Relaxed surfaces of TlSe4CdAgMg (P3m1)

Miller indices refer to the conventional cell with roughly a = 4.2 Å, c = 13.4 Å. A slab's termination, or an adsorbate's site, needn't be the most stable one. Unless it was free, the lattice is the bulk crystal's, which may come from another functional.

A (0001) slab (1 Ag, 1 Cd, 1 Mg, 4 Se and 1 Tl atoms), relaxed in r2SCAN with the first 4 atoms held:
8
Lattice="4.2786 0 0 -2.1393 3.7054 0 0 0 25.0605" pbc="T T F"
Ag 0 2.47 10.052
Se 0 0 10.952
Se 0 0 13.364
Mg 0 2.47 14.542
Se 0 2.47 7.229
Cd 0 0 7.959
Se 2.139 1.235 16.06
Tl 0 0 17.86
